Relaxed crystal structures

FeS2 (Pa-3), relaxed in PBEsol:
{"group": "Pa-3", "cell": {"a": 5.324}, "sites": [["Fe", "4a", 0, 0, 0], ["S", "8c", 0.3817, 0.3817, 0.3817]]}

FeAsS (P21), relaxed in r2SCAN:
{"group": "P2_1", "cell": {"a": 5.717, "b": 5.656, "c": 5.769, "beta": 113.1}, "sites": [["Fe", "2a", 0.2154, 0.01, 0.9707], ["Fe", "2a", 0.7652, 0.0059, 0.5481], ["As", "2a", 0.1557, 0.1424, 0.5759], ["As", "2a", 0.6518, 0.138, 0.1183], ["S", "2a", 0.8428, 0.877, 0.9257], ["S", "2a", 0.3484, 0.8828, 0.381]]}

FeGeS (P21/c), relaxed in r2SCAN:
{"group": "P2_1/c", "cell": {"a": 5.852, "b": 5.826, "c": 5.816, "beta": 122.14}, "sites": [["Fe", "4e", 0.2299, 0.0118, 0.2393], ["Ge", "4e", 0.3398, 0.6491, 0.1612], ["S", "4e", 0.1582, 0.1249, 0.8401]]}

FeTiS (F-43m), relaxed in r2SCAN:
{"group": "F-43m", "cell": {"a": 5.383}, "sites": [["Ti", "4a", 0, 0, 0], ["S", "4b", 0.5, 0.5, 0.5], ["Fe", "4c", 0.25, 0.25, 0.25]]}

FeTiS (F-43m), relaxed in HSE06:
{"group": "F-43m", "cell": {"a": 5.345}, "sites": [["Ti", "4a", 0, 0, 0], ["S", "4b", 0.5, 0.5, 0.5], ["Fe", "4c", 0.25, 0.25, 0.25]]}

FeAsS (P21212), relaxed in r2SCAN:
{"group": "P2_12_12", "cell": {"a": 4.766, "b": 5.616, "c": 6.427}, "sites": [["Fe", "2a", 0, 0, 0.9143], ["Fe", "2a", 0, 0, 0.3325], ["S", "4c", 0.1889, 0.3617, 0.8768], ["As", "4c", 0.2101, 0.3739, 0.3758]]}

Fe3Mo2S3 (Imm2), relaxed in r2SCAN:
{"group": "Imm2", "cell": {"a": 3.793, "b": 11.373, "c": 5.41}, "sites": [["Mo", "4d", 0, 0.3325, 0], ["S", "2a", 0, 0, 0.5015], ["S", "4d", 0, 0.3421, 0.5012], ["Fe", "2b", 0, 0.5, 0.7715], ["Fe", "4d", 0, 0.1737, 0.7381]]}
